Computed properties of FrCrSe2 (R3m)

The starting structure is a guess, made by putting other elements into another crystal's structure, with its cell estimated from like compounds, by learned potentials and a fit to DFT's volumes.

The geometry is from r2SCAN (VASP, 450 eV cutoff) under symmetry constraints. Single-point runs followed with the hybrid HSE06 (VASP) and r2SCAN+SOC (VASP). Values from PBEsol (VASP) follow a separate relaxation.

Computing times, on virtual CPUs of a shared AMD EPYC server
Method | k-points | One run
r2SCAN (VASP) | 8×8×8 | 3.6 min on 2 CPUs
PBEsol (VASP) | 8×8×8 | 3.5 min on 1 CPU
revTPSS (VASP) | 8×8×8 | 10 min on 1 CPU
r2SCAN+SOC (VASP) | 8×8×8 | 7.5 min on 8 CPUs
rMGGAC (VASP) | 8×8×8 | 3.8 min on 2 CPUs
HSE12s (VASP) | 4×4×4 | 6.5 min on 16 CPUs
HSE06 (VASP) | 4×4×4 | 8.1 min on 16 CPUs
One run is the wall time to compute the 4-atom cell from scratch, at fixed geometry with those k-points, plus any analysis of its bands, orbitals and charges, which differs between methods. Semilocal runs correct the energies, forces and stresses of HSE12s (VASP) and HSE06 (VASP) for a coarse k-mesh, and a single run's time leaves them out.

The HSE06 k-mesh is coarse, which can put its gap about 0.1 eV off. Bulk FrCrSe2 was computed with parallel spins. At its relaxed geometry under PBEsol, the lower of two antiparallel starts ends within 15 meV per magnetic atom, so the true order is left open.

Trigonal, R3m (No. 160, hexagonal axes), with a = 3.914 Å, c = 24.652 Å
Cr 3a (0, 0, 0.1679)
Se 3a (0, 0, 0.5540), 3a (0, 0, 0.7813)
Fr 3a (0, 0, 0.9996)

Property | Method and value
Band gap (eV) | r2SCAN gives 1.10, HSE06 gives 1.50, PBEsol gives 0.81, r2SCAN+SOC gives 0.98
Formation energy (eV/atom) | r2SCAN gives −1.000, PBEsol gives −0.691
Spin moment per atom (μB) | r2SCAN gives 0.75, HSE06 gives 0.75, PBEsol gives 0.75, r2SCAN+SOC gives 0.75
Volume per atom (Å³) | r2SCAN gives 27.26, PBEsol gives 25.94
Bulk modulus (GPa) | PBEsol gives 48
Harmonic-mean electron mass (m_e) | r2SCAN gives 0.432, HSE06 gives 0.387, PBEsol gives 0.380, r2SCAN+SOC gives 0.431

In r2SCAN the valence edge is mainly Se p; the conduction edge is mainly Cr d.

At 0 K, PBEsol finds no imaginary vibration at the zone centre.